Relaxed structures from a DFT study of these cases:
- Cu (Fm-3m)
- pseudomorphic Cu on Pd(111)

They can include metastable forms and reference structures, such as a clean host or a free molecule. Learned potentials proposed many of the starting structures, and made any amorphous part.

Whole layers (CuPd8, net moment 3.1 μB), relaxed in r2SCAN+rVV10 with the first 2 atoms held:
9
Lattice="2.7509 0 0 1.3755 2.3824 0 0 0 37.7" pbc="T T F"
Pd 1.375 0.794 2
Pd 2.751 1.588 4.246
Pd 1.376 2.382 6.487
Pd 1.376 0.794 8.736
Pd 2.752 1.587 10.988
Pd 1.377 2.381 13.238
Pd 1.378 0.793 15.493
Pd 2.754 1.587 17.773
Cu 1.379 2.381 19.8

Whole layers (CuPd8, net moment 3.1 μB), relaxed in r2SCAN+rVV10 with the first 2 atoms held:
9
Lattice="2.7509 0 0 1.3755 2.3824 0 0 0 37.7" pbc="T T F"
Pd 1.375 0.794 2
Pd 2.751 1.588 4.246
Pd 1.375 2.382 6.487
Pd 1.375 0.793 8.736
Pd 2.75 1.587 10.988
Pd 4.125 2.381 13.238
Pd 1.374 0.792 15.492
Pd 2.749 1.586 17.775
Cu 1.373 0.792 19.807

Whole layers (CuPd8), relaxed in PBEsol with the first 2 atoms held:
9
Lattice="2.7403 0 0 1.3701 2.3732 0 0 0 37.5545" pbc="T T F"
Pd 1.37 0.791 1.992
Pd 2.74 1.582 4.23
Pd 0 0 6.46
Pd 1.37 0.791 8.694
Pd 2.741 1.582 10.929
Pd 0 0 13.166
Pd 1.37 0.791 15.409
Pd 2.741 1.582 17.672
Cu 0 0 19.698

Whole layers (CuPd8), relaxed in rev-vdW-DF2 with the first 2 atoms held:
9
Lattice="2.769 0 0 1.3845 2.3981 0 0 0 37.9481" pbc="T T F"
Pd 1.385 0.799 2.013
Pd 2.769 1.599 4.274
Pd 0 0 6.527
Pd 1.385 0.799 8.785
Pd 2.769 1.599 11.044
Pd 0 0 13.304
Pd 1.384 0.799 15.572
Pd 2.769 1.599 17.859
Cu 0 0 19.913

Whole layers (CuPd8, net moment 2.1 μB), relaxed in RPBE with the first 2 atoms held:
9
Lattice="2.8144 0 0 1.4072 2.4373 0 0 0 38.5694" pbc="T T F"
Pd 1.407 0.812 2.046
Pd 2.814 1.625 4.344
Pd 0 0 6.633
Pd 1.407 0.812 8.931
Pd 2.814 1.625 11.23
Pd 0 0 13.529
Pd 1.407 0.812 15.834
Pd 2.814 1.625 18.163
Cu 0 0 20.245

Whole layers (Cu2Pd8), relaxed in PBEsol with the first 2 atoms held:
10
Lattice="2.7403 0 0 1.3701 2.3732 0 0 0 37.5545" pbc="T T F"
Pd 1.37 0.791 1.992
Pd 2.74 1.582 4.23
Pd 2.739 0.001 6.459
Pd 1.368 0.793 8.695
Pd 2.737 1.585 10.929
Pd 2.736 0.004 13.167
Pd 1.365 0.796 15.412
Pd 2.735 1.587 17.67
Cu 2.735 0.005 19.726
Cu 1.365 0.796 21.595

Whole layers (Cu2Pd8), relaxed in rev-vdW-DF2 with the first 2 atoms held:
10
Lattice="2.769 0 0 1.3845 2.3981 0 0 0 37.9481" pbc="T T F"
Pd 1.385 0.799 2.013
Pd 2.769 1.599 4.274
Pd 1.385 2.397 6.527
Pd 1.386 0.798 8.785
Pd 2.771 1.597 11.043
Pd 1.387 2.396 13.304
Pd 1.387 0.797 15.573
Pd 2.772 1.596 17.855
Cu 1.387 2.396 19.93
Cu 1.387 0.797 21.83

Whole layers (Cu2Pd8, net moment 2.1 μB), relaxed in RPBE with the first 2 atoms held:
10
Lattice="2.8144 0 0 1.4072 2.4373 0 0 0 38.5694" pbc="T T F"
Pd 1.407 0.812 2.046
Pd 2.814 1.625 4.344
Pd 1.408 2.437 6.632
Pd 1.408 0.811 8.931
Pd 2.816 1.623 11.229
Pd 1.409 2.435 13.528
Pd 1.41 0.81 15.835
Pd 2.817 1.622 18.158
Cu 1.41 2.435 20.269
Cu 1.41 0.81 22.209

Whole layers (Cu2Pd8, net moment 3 μB), relaxed in r2SCAN+rVV10 with the first 2 atoms held:
10
Lattice="2.7509 0 0 1.3755 2.3824 0 0 0 37.7" pbc="T T F"
Pd 1.375 0.794 2
Pd 2.751 1.588 4.246
Pd 1.375 2.381 6.487
Pd 1.375 0.791 8.738
Pd 2.75 1.583 10.988
Pd 1.375 2.376 13.239
Pd 1.374 0.787 15.496
Pd 2.75 1.58 17.77
Cu 1.374 2.374 19.823
Cu 1.374 0.786 21.686

Whole layers (Cu2Pd8, net moment 3.1 μB), relaxed in r2SCAN+rVV10 with the first 2 atoms held:
10
Lattice="2.7509 0 0 1.3755 2.3824 0 0 0 37.7" pbc="T T F"
Pd 1.375 0.794 2
Pd 2.751 1.588 4.246
Pd 0 0 6.486
Pd 1.376 0.794 8.736
Pd 2.752 1.588 10.986
Pd 1.377 2.382 13.236
Pd 1.377 0.793 15.492
Pd 2.753 1.587 17.765
Cu 1.377 2.381 19.823
Cu 2.753 1.587 21.689

Whole layers (Cu2Pd8, net moment 3 μB), relaxed in r2SCAN+rVV10 with the first 2 atoms held:
10
Lattice="2.7509 0 0 1.3755 2.3824 0 0 0 37.7" pbc="T T F"
Pd 1.375 0.794 2
Pd 2.751 1.588 4.246
Pd 0.001 0.001 6.486
Pd 1.378 0.796 8.736
Pd 2.754 1.591 10.986
Pd 0.004 0.004 13.236
Pd 1.38 0.798 15.492
Pd 2.755 1.593 17.774
Cu 1.379 0.799 19.839
Cu 2.755 1.593 21.704

Whole layers (Cu2Pd8, net moment 3 μB), relaxed in r2SCAN+rVV10 with the first 2 atoms held:
10
Lattice="2.7509 0 0 1.3755 2.3824 0 0 0 37.7" pbc="T T F"
Pd 1.375 0.794 2
Pd 2.751 1.588 4.246
Pd 1.377 2.381 6.486
Pd 1.379 0.792 8.736
Pd 2.756 1.585 10.986
Pd 1.382 2.378 13.236
Pd 1.383 0.789 15.492
Pd 2.758 1.583 17.775
Cu 1.383 0.789 19.834
Cu 1.383 2.377 21.696

Whole layers (Cu3Pd8), relaxed in PBEsol with the first 2 atoms held:
11
Lattice="2.7403 0 0 1.3701 2.3732 0 0 0 37.5545" pbc="T T F"
Pd 1.37 0.791 1.992
Pd 2.74 1.582 4.23
Pd 1.371 2.373 6.46
Pd 1.371 0.79 8.694
Pd 2.741 1.581 10.929
Pd 1.372 2.372 13.166
Pd 1.372 0.79 15.411
Pd 2.742 1.581 17.672
Cu 1.371 2.372 19.724
Cu 1.371 0.79 21.639
Cu 2.741 1.581 23.524

Whole layers (Cu3Pd8, net moment 0.6 μB), relaxed in rev-vdW-DF2 with the first 2 atoms held:
11
Lattice="2.769 0 0 1.3845 2.3981 0 0 0 37.9481" pbc="T T F"
Pd 1.385 0.799 2.013
Pd 2.769 1.599 4.274
Pd 0 0 6.528
Pd 1.385 0.799 8.785
Pd 2.769 1.599 11.044
Pd 2.769 0 13.305
Pd 1.384 0.8 15.574
Pd 2.769 1.599 17.86
Cu 2.769 0 19.932
Cu 1.384 0.8 21.87
Cu 2.769 1.599 23.786

Whole layers (Cu3Pd8, net moment 2.3 μB), relaxed in RPBE with the first 2 atoms held:
11
Lattice="2.8144 0 0 1.4072 2.4373 0 0 0 38.5694" pbc="T T F"
Pd 1.407 0.812 2.046
Pd 2.814 1.625 4.344
Pd 2.813 0.001 6.633
Pd 1.405 0.814 8.931
Pd 2.811 1.627 11.23
Pd 2.811 0.003 13.529
Pd 1.404 0.815 15.836
Pd 2.811 1.628 18.163
Cu 2.811 0.003 20.271
Cu 1.404 0.815 22.256
Cu 2.812 1.627 24.212

Whole layers (Cu3Pd8, net moment 3.2 μB), relaxed in r2SCAN+rVV10 with the first 2 atoms held:
11
Lattice="2.7509 0 0 1.3755 2.3824 0 0 0 37.7" pbc="T T F"
Pd 1.375 0.794 2
Pd 2.751 1.588 4.246
Pd 2.751 0 6.487
Pd 1.375 0.794 8.736
Pd 2.75 1.588 10.986
Pd 2.75 0 13.236
Pd 1.374 0.794 15.491
Pd 2.749 1.588 17.768
Cu 2.749 0 19.817
Cu 1.374 0.794 21.724
Cu 2.749 1.588 23.603

Whole layers (Cu3Pd8, net moment 3.2 μB), relaxed in r2SCAN+rVV10 with the first 2 atoms held:
11
Lattice="2.7509 0 0 1.3755 2.3824 0 0 0 37.7" pbc="T T F"
Pd 1.375 0.794 2
Pd 2.751 1.588 4.246
Pd 0 0 6.486
Pd 1.375 0.794 8.735
Pd 2.751 1.589 10.986
Pd 0 0 13.235
Pd 1.375 0.794 15.49
Pd 2.751 1.589 17.767
Cu 2.751 0 19.815
Cu 1.375 0.794 21.727
Cu 2.751 0 23.612

Whole layers (Cu3Pd8, net moment 3.2 μB), relaxed in r2SCAN+rVV10 with the first 2 atoms held:
11
Lattice="2.7509 0 0 1.3755 2.3824 0 0 0 37.7" pbc="T T F"
Pd 1.375 0.794 2
Pd 2.751 1.588 4.246
Pd 0 0 6.487
Pd 1.376 0.794 8.736
Pd 2.751 1.588 10.986
Pd 1.376 2.382 13.236
Pd 1.376 0.794 15.491
Pd 2.752 1.588 17.767
Cu 1.376 2.382 19.822
Cu 2.752 1.588 21.738
Cu 1.377 2.382 23.623

Whole layers (Cu3Pd8, net moment 3.2 μB), relaxed in r2SCAN+rVV10 with the first 2 atoms held:
11
Lattice="2.7509 0 0 1.3755 2.3824 0 0 0 37.7" pbc="T T F"
Pd 1.375 0.794 2
Pd 2.751 1.588 4.246
Pd 1.377 2.38 6.487
Pd 1.379 0.79 8.736
Pd 2.756 1.583 10.986
Pd 1.382 2.376 13.236
Pd 1.383 0.787 15.491
Pd 2.758 1.581 17.767
Cu 1.383 2.376 19.822
Cu 2.758 1.581 21.733
Cu 1.383 0.787 23.612

Whole layers (Cu3Pd8, net moment 3.1 μB), relaxed in r2SCAN+rVV10 with the first 2 atoms held:
11
Lattice="2.7509 0 0 1.3755 2.3824 0 0 0 37.7" pbc="T T F"
Pd 1.375 0.794 2
Pd 2.751 1.588 4.246
Pd 1.376 2.382 6.486
Pd 1.376 0.793 8.736
Pd 2.752 1.587 10.986
Pd 1.377 2.381 13.236
Pd 1.377 0.792 15.49
Pd 2.753 1.586 17.775
Cu 1.377 0.792 19.835
Cu 2.753 1.586 21.745
Cu 1.377 2.38 23.623

Whole layers (Cu3Pd8, net moment 3.1 μB), relaxed in r2SCAN+rVV10 with the first 2 atoms held:
11
Lattice="2.7509 0 0 1.3755 2.3824 0 0 0 37.7" pbc="T T F"
Pd 1.375 0.794 2
Pd 2.751 1.588 4.246
Pd 0 0 6.486
Pd 1.375 0.794 8.736
Pd 2.751 1.588 10.986
Pd 0 0 13.236
Pd 1.376 0.794 15.49
Pd 2.751 1.588 17.774
Cu 1.376 0.795 19.835
Cu 2.751 1.589 21.75
Cu 1.376 0.795 23.634

Whole layers (Cu3Pd8, net moment 3.1 μB), relaxed in r2SCAN+rVV10 with the first 2 atoms held:
11
Lattice="2.7509 0 0 1.3755 2.3824 0 0 0 37.7" pbc="T T F"
Pd 1.375 0.794 2
Pd 2.751 1.588 4.246
Pd 2.749 0.002 6.487
Pd 1.372 0.798 8.736
Pd 2.746 1.594 10.987
Pd 2.745 0.007 13.236
Pd 1.369 0.802 15.491
Pd 2.744 1.597 17.776
Cu 1.368 0.803 19.83
Cu 2.744 0.008 21.74
Cu 1.368 0.803 23.624

Whole layers (Cu3Pd8, net moment 3.1 μB), relaxed in r2SCAN+rVV10 with the first 2 atoms held:
11
Lattice="2.7509 0 0 1.3755 2.3824 0 0 0 37.7" pbc="T T F"
Pd 1.375 0.794 2
Pd 2.751 1.588 4.246
Pd 1.377 2.381 6.487
Pd 1.379 0.792 8.736
Pd 2.756 1.586 10.987
Pd 1.381 2.379 13.237
Pd 1.381 0.791 15.491
Pd 2.757 1.585 17.776
Cu 1.381 0.791 19.83
Cu 1.381 2.379 21.735
Cu 2.757 1.585 23.614

Whole layers (CuPd8, net moment 2.8 μB), relaxed in r2SCAN+rVV10 with the first 2 atoms held:
9
Lattice="2.7509 0 0 1.3755 2.3824 0 0 0 37.7" pbc="T T F"
Pd 1.375 0.794 2
Pd 2.751 1.588 4.246
Pd 0 0 6.486
Pd 1.375 0.794 8.735
Pd 2.751 1.588 10.984
Pd 0 0 13.238
Pd 1.375 0.794 15.51
Cu 2.751 1.588 17.561
Pd 0 0 19.605

Whole layers (CuPd8, net moment 2.7 μB), relaxed in r2SCAN+rVV10 with the first 2 atoms held:
9
Lattice="2.7509 0 0 1.3755 2.3824 0 0 0 37.7" pbc="T T F"
Pd 1.375 0.794 2
Pd 2.751 1.588 4.246
Pd 0 0 6.486
Pd 1.376 0.794 8.734
Pd 2.751 1.588 10.983
Pd 0 0 13.238
Pd 1.376 0.794 15.509
Cu 2.751 1.588 17.563
Pd 1.376 0.794 19.611

Whole layers (CuPd8), relaxed in PBEsol with the first 2 atoms held:
9
Lattice="2.7403 0 0 1.3701 2.3732 0 0 0 37.5545" pbc="T T F"
Pd 1.37 0.791 1.992
Pd 2.74 1.582 4.23
Pd 0 0 6.46
Pd 1.37 0.791 8.693
Pd 2.74 1.582 10.928
Pd 0 0 13.171
Pd 1.37 0.791 15.426
Cu 2.74 1.582 17.482
Pd 0 0 19.526

Whole layers (CuPd8), relaxed in rev-vdW-DF2 with the first 2 atoms held:
9
Lattice="2.769 0 0 1.3845 2.3981 0 0 0 37.9481" pbc="T T F"
Pd 1.385 0.799 2.013
Pd 2.769 1.599 4.274
Pd 0 0 6.527
Pd 1.385 0.799 8.785
Pd 2.769 1.599 11.043
Pd 0 0 13.31
Pd 1.385 0.799 15.591
Cu 2.769 1.599 17.667
Pd 0 0 19.736

Whole layers (CuPd8, net moment 1.9 μB), relaxed in RPBE with the first 2 atoms held:
9
Lattice="2.8144 0 0 1.4072 2.4373 0 0 0 38.5694" pbc="T T F"
Pd 1.407 0.812 2.046
Pd 2.814 1.625 4.344
Pd 0 0 6.632
Pd 1.407 0.812 8.93
Pd 2.814 1.625 11.227
Pd 0 0 13.532
Pd 1.407 0.812 15.853
Cu 2.815 1.625 17.967
Pd 0 0 20.07
